Relaxed structures: P6/mmm NdGa2(0001) on Pnma TiSi(001)

3 cells of NdGa2(0001) on 2 of TiSi(001), with [01-10] along [010]; the film is strained by +2.4% and −1.0% in the plane and −0.6% along its normal. The learned potential PET-MAD placed the film on the substrate, for up to three pairs of terminations. DFT then relaxed up to 6 Å on each side of the interface, with the rest of the substrate held and the rest of the film rigid, and the same atoms of each slab alone.

The interface (18 Ga, 9 Nd, 20 Si and 20 Ti atoms), relaxed in r2SCAN+rVV10:
67
Lattice="-7.2539 0 0 -3.6269 -6.4998 0 0 0 38.4" pbc="T T F"
Si -8.162 -6.284 7.268
Si -4.535 -6.284 7.268
Ti -6.35 -4.592 7.366
Ti -2.723 -4.592 7.366
Si -8.163 -2.946 8.193
Si -4.536 -2.946 8.193
Ti -6.349 -1.117 8.428
Ti -2.722 -1.117 8.428
Ti -8.162 -5.337 9.716
Ti -4.535 -5.337 9.716
Si -6.348 -3.519 9.751
Si -2.721 -3.519 9.751
Si -6.348 -0.286 10.827
Si -2.721 -0.286 10.827
Ti -8.161 -2.097 10.876
Ti -4.534 -2.097 10.876
Si -8.161 -6.214 12.246
Si -4.534 -6.214 12.246
Ti -6.347 -4.393 12.163
Ti -2.72 -4.393 12.163
Si -8.161 -2.964 13.296
Si -4.534 -2.964 13.296
Ti -6.347 -1.145 13.384
Ti -2.72 -1.142 13.382
Ti -8.173 -5.362 14.669
Ti -4.523 -5.362 14.669
Si -2.721 -3.52 14.718
Si -6.348 -3.542 14.769
Si -6.348 -0.292 15.81
Si -2.721 -0.253 15.815
Ti -8.171 -2.082 15.861
Ti -4.527 -2.082 15.861
Ti -2.718 -4.39 17.052
Ti -6.346 -4.379 17.221
Si -8.18 -6.197 17.331
Si -4.513 -6.197 17.331
Si -8.239 -3.028 18.254
Si -4.452 -3.03 18.253
Ti -6.345 -1.29 18.294
Ti -2.721 -1.13 18.34
Ga -8.75 -6.441 20.307
Ga -3.947 -6.438 20.299
Ga -7.553 -4.301 20.295
Ga -5.145 -4.298 20.299
Ga -3.98 -2.101 20.543
Ga -1.458 -2.101 20.543
Nd -6.348 -6.405 22.356
Nd -2.722 -4.324 22.409
Nd -6.347 -2.133 22.451
Ga -8.759 -6.454 24.526
Ga -3.938 -6.455 24.524
Ga -7.565 -4.288 24.524
Ga -5.132 -4.287 24.526
Ga -3.938 -2.122 24.524
Ga -1.505 -2.121 24.526
Nd -6.342 -6.454 26.728
Nd -2.715 -4.287 26.728
Nd -6.342 -2.12 26.728
Ga -8.757 -6.458 29.053
Ga -3.939 -6.457 29.057
Ga -7.565 -4.291 29.057
Ga -5.13 -4.291 29.053
Ga -3.939 -2.124 29.057
Ga -1.503 -2.125 29.053
Nd -6.349 -6.452 31.001
Nd -2.722 -4.285 31.001
Nd -6.349 -2.119 31.001

The strained slab of P6/mmm NdGa2(0001) alone (18 Ga and 9 Nd atoms), relaxed in r2SCAN+rVV10:
27
Lattice="-7.2539 0 0 -3.6269 -6.4998 0 0 0 24" pbc="T T F"
Ga -8.761 -6.434 6.826
Ga -3.936 -6.433 6.825
Ga -7.563 -4.267 6.826
Ga -5.134 -4.267 6.826
Ga -3.936 -2.1 6.826
Ga -1.508 -2.101 6.826
Nd -6.349 -6.434 8.657
Nd -2.722 -4.267 8.657
Nd -6.349 -2.1 8.657
Ga -8.76 -6.432 10.829
Ga -3.939 -6.434 10.828
Ga -7.566 -4.267 10.828
Ga -5.133 -4.266 10.829
Ga -3.939 -2.1 10.828
Ga -1.506 -2.099 10.829
Nd -6.343 -6.432 13.031
Nd -2.716 -4.265 13.031
Nd -6.343 -2.099 13.031
Ga -8.758 -6.436 15.356
Ga -3.94 -6.436 15.36
Ga -7.566 -4.269 15.36
Ga -5.131 -4.27 15.356
Ga -3.94 -2.102 15.36
Ga -1.504 -2.103 15.356
Nd -6.35 -6.43 17.305
Nd -2.723 -4.264 17.305
Nd -6.35 -2.097 17.305

The interface (18 Ga, 9 Nd, 20 Si and 20 Ti atoms), relaxed in r2SCAN+rVV10:
67
Lattice="-7.2539 0 0 -3.6269 -6.4998 0 0 0 38.4" pbc="T T F"
Si -8.162 -6.284 7.233
Si -4.535 -6.284 7.233
Ti -6.35 -4.592 7.331
Ti -2.723 -4.592 7.331
Si -8.163 -2.946 8.157
Si -4.536 -2.946 8.157
Ti -6.349 -1.117 8.393
Ti -2.722 -1.117 8.393
Ti -8.162 -5.337 9.681
Ti -4.535 -5.337 9.681
Si -6.348 -3.519 9.715
Si -2.721 -3.519 9.715
Ti -8.161 -2.097 10.84
Ti -4.534 -2.097 10.84
Si -6.348 -0.286 10.791
Si -2.721 -0.286 10.791
Ti -6.347 -4.393 12.128
Ti -2.72 -4.393 12.128
Si -8.161 -6.214 12.211
Si -4.534 -6.214 12.211
Si -8.161 -2.964 13.261
Si -4.534 -2.964 13.261
Ti -6.348 -1.153 13.326
Ti -2.719 -1.154 13.339
Ti -8.145 -5.362 14.654
Ti -4.546 -5.364 14.652
Si -6.346 -3.525 14.666
Si -2.721 -3.547 14.708
Si -6.341 -0.277 15.727
Si -2.726 -0.309 15.77
Ti -8.155 -2.135 15.876
Ti -4.54 -2.138 15.883
Ti -6.337 -4.41 16.981
Ti -2.728 -4.406 17.11
Si -4.547 -6.215 17.397
Si -8.148 -6.209 17.452
Ti -6.365 -1.413 17.973
Ti -2.704 -1.38 18.132
Si -8.102 -3.181 18.378
Si -4.57 -3.138 18.424
Nd -6.216 -5.108 20.265
Nd -2.622 -3.158 20.725
Nd -6.163 -0.958 20.666
Ga -8.609 -5.278 22.617
Ga -3.833 -5.287 22.619
Ga -3.795 -0.925 22.647
Ga -1.368 -0.931 22.637
Ga -7.432 -3.107 22.675
Ga -5.017 -3.112 22.697
Nd -6.22 -5.272 24.801
Nd -2.591 -3.11 24.814
Nd -6.214 -0.927 24.809
Ga -8.628 -5.267 26.883
Ga -3.807 -5.268 26.881
Ga -7.434 -3.102 26.881
Ga -5.001 -3.101 26.883
Ga -3.807 -0.935 26.881
Ga -1.374 -0.934 26.883
Nd -6.211 -5.268 29.101
Nd -2.584 -3.102 29.101
Nd -6.211 -0.935 29.101
Ga -8.624 -5.278 31.021
Ga -3.809 -5.278 31.024
Ga -7.435 -3.111 31.024
Ga -4.997 -3.111 31.021
Ga -3.808 -0.945 31.024
Ga -1.37 -0.944 31.021

The strained slab of P6/mmm NdGa2(0001) alone (18 Ga and 9 Nd atoms), relaxed in r2SCAN+rVV10:
27
Lattice="-7.2539 0 0 -3.6269 -6.4998 0 0 0 24" pbc="T T F"
Nd -6.224 -5.241 6.983
Nd -2.597 -3.074 6.983
Nd -6.224 -0.907 6.983
Ga -8.631 -5.241 8.905
Ga -3.817 -5.239 8.897
Ga -7.444 -3.072 8.897
Ga -5.005 -3.075 8.905
Ga -3.817 -0.906 8.898
Ga -1.378 -0.908 8.905
Nd -6.225 -5.24 11.095
Nd -2.598 -3.073 11.095
Nd -6.225 -0.907 11.095
Ga -3.815 -5.24 13.149
Ga -7.442 -3.074 13.149
Ga -3.815 -0.907 13.149
Ga -8.636 -5.239 13.151
Ga -5.009 -3.072 13.151
Ga -1.382 -0.906 13.151
Nd -6.219 -5.24 15.369
Nd -2.592 -3.074 15.369
Nd -6.219 -0.907 15.369
Ga -8.632 -5.249 17.29
Ga -3.816 -5.25 17.292
Ga -7.443 -3.083 17.292
Ga -5.005 -3.083 17.29
Ga -3.816 -0.916 17.292
Ga -1.378 -0.916 17.29
